Relaxed point defects in O2CdRb2 (P21/c)

Each is one defect in a periodic cell, named by the atoms that it adds and removes. Nearby atoms may have rearranged, and its site needn't be the most stable one. Unless it was free, the lattice is the bulk crystal's, which may come from another functional.

One interstitial O atom (Cd16O33Rb32), relaxed in r2SCAN with the lattice free:
81
Lattice="-0.7314 6.8411 6.7578 -0.8739 -6.8427 6.7379 16.0192 0.1868 20.4035" pbc="T T T"
Rb 0.608 0.94 4.515
O 1.706 -2.541 6.269
O -0.809 -0.011 6.801
O 2.573 0.921 7.284
Cd 1.052 -0.815 7.479
Rb 0.167 -4.39 7.843
Rb 0.234 2.457 7.881
Rb 3.563 -2.63 9.037
Cd 3.013 0.724 9.461
O 1.351 5.915 9.644
O 1.395 -0.945 9.663
O 4.888 -0.18 10.007
O -1.23 -3.415 10.118
O 2.183 2.428 10.644
O 2.14 -4.421 10.659
Cd 0.644 -2.669 10.81
Cd 0.681 4.182 10.832
Rb -0.156 0.922 11.222
Rb 5.948 1.752 11.696
Rb 6.393 -1.766 11.779
Rb 3.122 -0.9 12.361
Rb 3.155 5.947 12.396
Cd 2.591 2.635 12.829
Cd 2.508 -4.21 12.857
O 0.904 -2.546 13.014
O 4.387 -3.308 13.398
O 4.471 3.544 13.36
O 7.606 0.085 13.595
O 1.793 0.916 14.012
Cd 0.241 -0.804 14.177
Rb 5.343 1.499 14.989
Rb 5.485 -5.218 15.089
Rb 5.898 -1.724 15.123
Rb 6.048 5.12 15.132
Rb 8.814 1.944 15.406
Rb 9.256 -1.572 15.484
Rb 2.68 -2.622 15.761
Cd 2.126 0.699 16.212
O 3.976 -0.258 16.744
O 6.687 3.01 16.887
O 7.16 -3.337 16.962
O 7.786 4.007 17.054
O 10.318 0.356 17.177
Cd 12.193 -0.548 17.723
Rb 11.642 2.807 18.147
Rb 5.503 -1.746 18.515
Rb 4.928 1.643 18.492
Rb 8.432 -4.945 18.801
Rb 8.848 -1.45 18.831
Rb 8.424 1.897 18.811
Rb 9.133 5.517 18.951
Cd 14.154 0.991 19.705
O 12.634 -0.746 19.9
O 6.804 0.085 20.342
O 9.944 -3.359 20.522
O 10.003 3.474 20.582
O 13.499 2.717 20.914
Cd 11.823 -2.457 21.066
Cd 11.883 4.382 21.113
Rb 11.317 1.07 21.544
Rb 11.21 -5.767 21.561
Rb 8.668 -1.464 22.185
Rb 8.097 1.924 22.166
Rb 14.597 -0.764 22.668
Cd 13.688 -3.998 23.112
Cd 13.793 2.835 23.109
O 12.193 -2.246 23.263
O 12.292 4.59 23.297
O 15.563 -3.252 23.803
O 9.625 0.435 23.935
O 12.937 -5.722 24.258
O 13.124 1.103 24.298
Cd 11.474 -0.524 24.467
Rb 10.921 2.797 24.919
Rb 14.164 -2.277 26.078
Rb 14.24 4.559 26.06
Cd 13.359 0.978 26.503
O 11.807 -0.742 26.666
O 12.696 2.721 27.666
Rb 13.756 -0.747 29.458
O 14.409 0.185 33.878
